Relaxed point defects in CaZr3C2N2 (R-3m)

Each is one defect in a periodic cell, named by the atoms that it adds and removes. Nearby atoms may have rearranged, and its site needn't be the most stable one. Unless it was free, the lattice is the bulk crystal's, which may come from another functional.

Cu in place of one Ca atom (C18Ca8CuN18Zr27), relaxed in r2SCAN:
72
Lattice="4.9791 8.624 0 -9.9581 0 0 -16.5968 -7.6658 11.0612" pbc="T T T"
Cu -9.955 0.004 0.807
N -11.622 -0.959 1.598
N -8.289 -0.96 1.598
N -4.973 -0.953 1.577
N -9.956 1.929 1.598
N -6.642 1.915 1.584
N -3.309 1.915 1.582
N -8.293 4.792 1.58
N -4.976 4.799 1.584
N -1.657 4.789 1.578
Zr -13.272 -1.913 2.764
Zr -9.953 -1.928 2.787
Zr -6.638 -1.913 2.772
Zr -11.626 0.967 2.787
Zr -8.282 0.966 2.787
Zr -4.975 0.957 2.765
Zr -9.955 3.832 2.764
Zr -6.637 3.836 2.763
Zr -3.313 3.837 2.765
C -14.936 -2.87 4.146
C -4.973 2.875 4.149
C -11.615 -2.873 4.156
C -8.29 -2.875 4.155
C -13.277 0.004 4.163
C -9.955 0.003 4.173
C -6.631 -0.001 4.154
C -11.617 2.88 4.164
C -8.295 2.879 4.157
Zr -14.93 -0.953 5.531
Zr -11.614 -0.956 5.53
Zr -8.299 -0.954 5.539
Zr -13.275 1.919 5.524
Zr -9.955 1.918 5.53
Zr -6.634 1.917 5.525
Zr -11.615 4.788 5.531
Zr -8.297 4.794 5.522
Zr -4.974 4.792 5.525
C -16.593 -1.914 6.895
C -13.28 -1.919 6.874
C -9.948 -1.92 6.876
C -14.94 0.957 6.877
C -11.615 0.961 6.895
C -8.287 0.958 6.877
C -13.275 3.842 6.876
C -9.953 3.843 6.874
C -6.634 3.834 6.855
Zr -18.257 -2.875 8.283
Zr -14.932 -2.874 8.282
Zr -11.615 -2.872 8.272
Zr -16.594 0.006 8.283
Zr -13.253 0.015 8.308
Zr -9.977 0.014 8.309
Zr -14.934 2.876 8.272
Zr -11.616 2.851 8.307
Zr -8.296 2.876 8.273
N -11.614 -1.012 9.383
N -13.321 1.946 9.383
N -9.908 1.945 9.385
N -19.912 -3.831 9.457
N -16.593 -3.841 9.466
N -13.274 -3.832 9.456
N -18.261 -0.952 9.468
N -14.924 -0.952 9.466
N -16.594 1.919 9.457
Ca -23.294 -7.658 11.049
Ca -19.854 -7.657 11.047
Ca -21.573 -4.79 11.046
Ca -18.23 -4.845 11.047
Ca -14.959 -4.846 11.047
Ca -19.948 -1.866 11.048
Ca -13.239 -1.867 11.046
Ca -16.594 -1.914 11.057

Cu in place of one Zr atom (C18Ca9CuN18Zr26, net moment 1.4 μB), relaxed in r2SCAN:
72
Lattice="4.9791 8.624 0 -9.9581 0 0 -16.5968 -7.6658 11.0612" pbc="T T T"
Ca -6.639 0 0
Ca -8.301 2.871 0.005
Ca -4.979 2.875 0
Ca -3.319 5.749 0
Ca -6.637 5.753 0.005
Ca -0.002 5.75 0
Ca -4.977 8.623 0
N -11.622 -0.961 1.592
N -8.298 -0.958 1.614
N -4.976 -0.962 1.588
N -9.958 1.922 1.592
N -6.64 1.921 1.588
N -3.319 1.916 1.608
N -8.299 4.792 1.593
N -4.984 4.79 1.588
N -1.655 4.79 1.588
Zr -13.277 -1.913 2.779
Zr -9.946 -1.91 2.803
Zr -6.649 -1.91 2.801
Zr -8.297 0.944 2.803
Zr -11.612 0.955 2.786
Zr -4.984 0.955 2.789
Zr -9.96 3.831 2.779
Zr -6.635 3.831 2.78
Zr -3.319 3.839 2.789
C -9.982 0.014 4.149
C -6.614 0.014 4.148
C -3.319 5.721 4.148
C -14.948 -2.868 4.173
C -11.607 -2.868 4.173
C -13.278 0.002 4.167
C -11.62 2.874 4.167
C -8.299 2.862 4.173
C -4.977 2.874 4.166
Zr -16.609 -3.812 5.53
Zr -13.278 -3.833 5.533
Zr -9.946 -3.812 5.531
Zr -14.962 -0.958 5.53
Zr -11.593 -0.958 5.531
Cu -8.298 -0.958 5.531
Zr -13.277 1.916 5.529
Zr -9.946 1.895 5.531
Zr -6.651 1.896 5.531
C -16.573 -1.93 6.912
C -13.277 -1.919 6.895
C -9.983 -1.931 6.913
C -14.948 0.952 6.888
C -11.607 0.952 6.888
C -8.299 0.987 6.913
C -13.277 3.846 6.888
C -9.956 3.833 6.895
C -6.64 3.834 6.895
Zr -18.258 -2.861 8.259
Zr -14.943 -2.872 8.276
Zr -11.613 -2.871 8.273
Zr -16.609 -0.006 8.259
Zr -13.278 -0.003 8.282
Zr -9.948 -0.006 8.26
Zr -14.941 2.877 8.282
Zr -11.615 2.877 8.282
Zr -8.299 2.869 8.273
N -18.257 -0.958 9.447
N -19.915 -3.838 9.473
N -16.597 -3.838 9.469
N -13.278 -3.833 9.453
N -14.933 -0.955 9.469
N -11.621 -0.955 9.474
N -16.592 1.918 9.473
N -13.277 1.916 9.469
N -9.963 1.917 9.474
Ca -18.254 -4.788 11.056
Ca -14.939 0.954 11.056

Cu in place of one C atom (C17Ca9CuN18Zr27), relaxed in r2SCAN:
72
Lattice="4.9791 8.624 0 -9.9581 0 0 -16.5968 -7.6658 11.0612" pbc="T T T"
Ca -0.001 5.754 0.018
N -4.974 -0.956 1.581
N -11.598 -0.945 1.589
N -8.314 -0.945 1.594
N -9.956 1.898 1.588
N -6.643 1.915 1.572
N -3.308 1.914 1.563
N -8.294 4.793 1.583
N -4.977 4.801 1.571
N -1.656 4.791 1.581
Zr -11.729 1.026 2.655
Zr -8.18 1.026 2.657
Zr -4.975 6.577 2.656
Zr -13.277 -1.916 2.794
Zr -6.633 -1.916 2.795
Zr -4.977 0.945 2.816
Zr -9.955 3.838 2.794
Zr -6.648 3.842 2.814
Zr -3.303 3.843 2.816
C -14.934 -2.873 4.164
C -11.619 -2.877 4.159
C -8.29 -2.877 4.158
C -13.28 0 4.159
Cu -9.958 0.003 4.206
C -6.629 0 4.158
C -11.616 2.883 4.159
C -8.294 2.883 4.159
C -4.975 2.876 4.153
Zr -13.271 -3.832 5.529
Zr -9.954 -3.823 5.531
Zr -14.933 -0.953 5.527
Zr -13.266 1.914 5.529
Zr -6.642 1.914 5.531
Zr -11.617 4.791 5.527
Zr -11.739 -1.028 5.644
Zr -8.171 -1.028 5.64
Zr -9.955 2.062 5.643
C -18.257 -4.791 6.913
C -11.61 -4.791 6.914
C -16.594 -1.914 6.905
C -13.273 -1.915 6.903
C -9.955 -1.908 6.898
C -14.935 0.965 6.913
C -11.608 0.956 6.896
C -8.3 0.957 6.898
C -9.953 3.834 6.903
Zr -14.933 2.876 8.245
Zr -16.612 -5.746 8.301
Zr -13.256 -5.745 8.299
Zr -18.257 -2.889 8.291
Zr -14.937 -2.871 8.3
Zr -11.607 -2.889 8.299
Zr -16.581 0.013 8.291
Zr -13.285 0.017 8.301
Zr -9.954 0.002 8.268
N -19.913 -3.819 9.484
N -16.585 -3.828 9.473
N -13.281 -3.827 9.481
N -18.249 -0.958 9.489
N -14.932 -0.966 9.473
N -11.619 -0.961 9.489
N -16.604 1.913 9.484
N -13.263 1.912 9.474
N -9.952 1.925 9.489
Ca -18.251 -4.766 11.04
Ca -14.94 -4.77 11.039
Ca -19.89 -1.914 11.03
Ca -13.293 -1.918 11.039
Ca -18.242 0.94 11.03
Ca -14.952 0.947 11.04
Ca -21.568 -4.792 11.051
Ca -11.608 0.957 11.051

Cu in place of one N atom (C18Ca9CuN17Zr27), relaxed in r2SCAN:
72
Lattice="4.9791 8.624 0 -9.9581 0 0 -16.5968 -7.6658 11.0612" pbc="T T T"
Ca -8.295 2.871 0.002
Ca -6.631 5.753 0.002
Ca -0.002 5.754 0.001
Cu -8.294 -0.956 1.447
N -11.621 -0.975 1.605
N -4.971 -0.975 1.604
N -9.942 1.932 1.605
N -6.649 1.932 1.606
N -3.315 1.918 1.58
N -8.295 4.793 1.591
N -4.995 4.797 1.606
N -1.637 4.798 1.603
Zr -13.273 -1.905 2.779
Zr -11.612 0.959 2.799
Zr -4.982 0.957 2.798
Zr -9.963 3.83 2.779
Zr -6.629 3.832 2.778
Zr -3.316 3.839 2.799
Zr -10.107 -2.002 2.898
Zr -6.484 -2.003 2.898
Zr -8.296 1.137 2.899
C -14.925 -2.878 4.178
C -11.623 -2.878 4.174
C -8.294 -2.871 4.154
C -13.274 0.008 4.169
C -9.953 0.001 4.156
C -6.636 0.001 4.154
C -11.619 2.874 4.168
C -8.295 2.887 4.176
C -4.969 2.874 4.17
Zr -8.296 -0.955 5.508
Zr -13.273 1.918 5.521
Zr -16.594 -3.847 5.557
Zr -13.276 -3.829 5.558
Zr -9.95 -3.847 5.558
Zr -14.92 -0.947 5.557
Zr -11.625 -0.943 5.563
Zr -9.972 1.922 5.564
Zr -6.62 1.923 5.558
C -18.249 -4.781 6.899
C -16.592 -1.914 6.909
C -13.273 -1.914 6.897
C -9.956 -1.917 6.906
C -14.938 0.954 6.899
C -11.609 0.957 6.899
C -8.294 0.963 6.906
C -9.954 3.834 6.897
C -6.638 3.837 6.894
Zr -18.241 -2.872 8.249
Zr -16.588 -0.009 8.248
Zr -14.938 -2.87 8.294
Zr -11.622 -2.875 8.263
Zr -13.285 -0.004 8.265
Zr -9.949 -0.001 8.282
Zr -14.932 2.875 8.273
Zr -11.615 2.889 8.264
Zr -8.296 2.884 8.262
N -19.916 -3.851 9.473
N -16.591 -3.836 9.477
N -13.272 -3.832 9.476
N -18.252 -0.958 9.478
N -14.929 -0.956 9.478
N -11.621 -0.958 9.48
N -16.577 1.932 9.472
N -13.287 1.926 9.463
N -9.957 1.924 9.48
Ca -19.912 -2.06 10.935
Ca -18.128 1.031 10.936
Ca -11.739 1.032 10.937
Ca -21.573 -4.79 11.057
Ca -18.255 -4.787 11.057
Ca -14.937 0.959 11.057
